Relaxed crystal structures

YMo16O44 (P1), relaxed in r2SCAN+U:
{"group": "P1", "cell": {"a": 10.884, "b": 10.9, "c": 11.18, "alpha": 90.25, "beta": 118.83, "gamma": 119.95}, "sites": [["Y", "1a", 0, 0, 0], ["Mo", "1a", 0.1989, 0.3421, 0.625], ["Mo", "1a", 0.2303, 0.5761, 0.3822], ["Mo", "1a", 0.2544, 0.6285, 0.8704], ["Mo", "1a", 0.2725, 0.8376, 0.1505], ["Mo", "1a", 0.2786, 0.8586, 0.624], ["Mo", "1a", 0.2844, 0.1231, 0.8527], ["Mo", "1a", 0.2998, 0.1494, 0.4424], ["Mo", "1a", 0.313, 0.4349, 0.147], ["Mo", "1a", 0.6917, 0.57, 0.8525], ["Mo", "1a", 0.7057, 0.8534, 0.5582], ["Mo", "1a", 0.7222, 0.881, 0.1492], ["Mo", "1a", 0.7257, 0.1485, 0.3772], ["Mo", "1a", 0.7337, 0.163, 0.8497], ["Mo", "1a", 0.7545, 0.3763, 0.1284], ["Mo", "1a", 0.778, 0.4286, 0.6245], ["Mo", "1a", 0.8041, 0.655, 0.3771], ["O", "1a", 0.0009, 0.5258, 0.7486], ["O", "1a", 0.0077, 0.4795, 0.2538], ["O", "1a", 0.0436, 0.7697, 0.5039], ["O", "1a", 0.0922, 0.8396, 0.084], ["O", "1a", 0.1709, 0.0074, 0.9196], ["O", "1a", 0.1756, 0.0885, 0.255], ["O", "1a", 0.1755, 0.1994, 0.7428], ["O", "1a", 0.2048, 0.1983, 0.5082], ["O", "1a", 0.2265, 0.4622, 0.4958], ["O", "1a", 0.2312, 0.4787, 0.7439], ["O", "1a", 0.2325, 0.4971, 0.0002], ["O", "1a", 0.2407, 0.4457, 0.2579], ["O", "1a", 0.2457, 0.2525, 0.0832], ["O", "1a", 0.2607, 0.7227, 0.4917], ["O", "1a", 0.2709, 0.7125, 0.2519], ["O", "1a", 0.2778, 0.7786, 0.006], ["O", "1a", 0.279, 0.7568, 0.7466], ["O", "1a", 0.3058, 0.022, 0.7478], ["O", "1a", 0.3152, 0.0048, 0.5051], ["O", "1a", 0.4584, 0.0208, 0.2623], ["O", "1a", 0.4657, 0.4451, 0.7507], ["O", "1a", 0.4921, 0.269, 0.9966], ["O", "1a", 0.4982, 0.6936, 0.4954], ["O", "1a", 0.5058, 0.3086, 0.507], ["O", "1a", 0.5149, 0.7348, 0.0021], ["O", "1a", 0.5381, 0.5559, 0.2498], ["O", "1a", 0.545, 0.9804, 0.7377], ["O", "1a", 0.6896, 0.997, 0.4959], ["O", "1a", 0.6973, 0.9791, 0.2523], ["O", "1a", 0.728, 0.2453, 0.2514], ["O", "1a", 0.7294, 0.2231, 0.9942], ["O", "1a", 0.7353, 0.2877, 0.7489], ["O", "1a", 0.7427, 0.2788, 0.5026], ["O", "1a", 0.7595, 0.7526, 0.9203], ["O", "1a", 0.764, 0.5667, 0.741], ["O", "1a", 0.7757, 0.5062, 0.9963], ["O", "1a", 0.7769, 0.5273, 0.2535], ["O", "1a", 0.7766, 0.541, 0.4988], ["O", "1a", 0.7989, 0.8062, 0.49], ["O", "1a", 0.8285, 0.8041, 0.2585], ["O", "1a", 0.8337, 0.9152, 0.7461], ["O", "1a", 0.8404, 0, 0.086], ["O", "1a", 0.9147, 0.1617, 0.9162], ["O", "1a", 0.9625, 0.2334, 0.4985]]}
